Relaxed point defects in SnGe2O6 (C2/c)

Each is one defect in a periodic cell, named by the atoms that it adds and removes. Nearby atoms may have rearranged, and its site needn't be the most stable one. Unless it was free, the lattice is the bulk crystal's, which may come from another functional.

One interstitial Li atom (Ge16LiO48Sn8, charge +1), relaxed in r2SCAN:
73
Lattice="-9.9923 0 0.1738 -1.7813 9.0602 5.3143 1.7813 9.0602 -5.3143" pbc="T T T"
O -4.547 8.972 -5.032
O -7.322 8.341 -4.416
Ge -1.672 8.297 -4.001
Ge -5.605 8.304 -3.812
Sn -8.632 9.95 -3.822
O -0.25 11.072 -3.703
O -5.225 6.625 -3.569
O 0.042 8.361 -3.399
O -2.743 8.974 -2.797
O -0.44 4.7 -2.438
O -5.429 9.279 -2.377
O -0.45 13.634 -2.409
O -3.211 5.187 -1.858
O -3.225 14.25 -1.854
O -8.21 9.682 -1.78
O -8.066 6.925 -1.654
O -2.92 11.58 -1.481
Sn -4.506 3.62 -1.259
Sn 0.442 8.158 -1.321
Ge -2.557 9.883 -1.322
Ge -7.542 14.395 -1.271
Ge -1.54 14.355 -1.258
Ge -7.533 5.312 -1.228
Ge -1.531 5.347 -1.222
Sn -4.566 12.67 -1.223
Ge -6.526 9.851 -1.136
O -6.154 2.525 -1.023
O -1.165 7.034 -0.998
O -6.15 11.523 -0.841
O -0.955 15.949 -0.81
O -0.862 9.726 -0.717
O -5.847 5.191 -0.626
O -5.861 14.239 -0.629
O -8.621 4.616 -0.057
O -3.649 9.192 -0.136
O -8.626 13.814 -0.011
O -1.332 4.404 0.234
O -6.345 8.793 0.243
O -1.361 13.605 0.325
O -4.112 3.855 0.789
O -4.123 12.959 0.808
O -9.102 8.412 0.878
O -3.803 6.54 1.142
O -3.832 15.675 1.083
O -8.811 2.011 1.155
O -8.823 11.12 1.177
Ge -3.44 8.236 1.306
Ge -8.429 3.688 1.415
Ge -2.421 3.694 1.405
Sn -5.43 5.423 1.417
Ge -8.393 12.784 1.395
Ge -2.454 12.783 1.441
Sn -5.424 14.536 1.412
Li -10.333 15.278 1.398
Ge -7.418 8.226 1.511
Sn -10.423 9.976 1.488
O -2.031 11.112 1.635
O -7.057 6.534 1.716
O -1.751 8.408 1.931
O -6.742 3.85 2.043
O -6.724 12.96 2.023
O -9.485 13.618 2.505
O -9.518 4.317 2.636
O -4.502 8.834 2.566
O -7.202 9.208 2.934
O -9.986 9.719 3.52
O -4.685 11.544 3.711
O -9.686 7.015 3.772
Ge -4.315 9.863 3.966
Sn -11.281 8.153 4.123
Ge -8.293 9.888 4.126
O -2.628 9.669 4.592
O -5.418 9.247 5.177
